Relaxed crystal structures

HfTiO4 (Pnc2), relaxed in r2SCAN:
{"group": "Pnc2", "cell": {"a": 5.029, "b": 4.754, "c": 5.651}, "sites": [["Hf", "2a", 0, 0, 0.18], ["Ti", "2b", 0.5, 0, 0.8158], ["O", "4c", 0.1821, 0.2884, 0.3899], ["O", "4c", 0.3369, 0.7429, 0.6162]]}
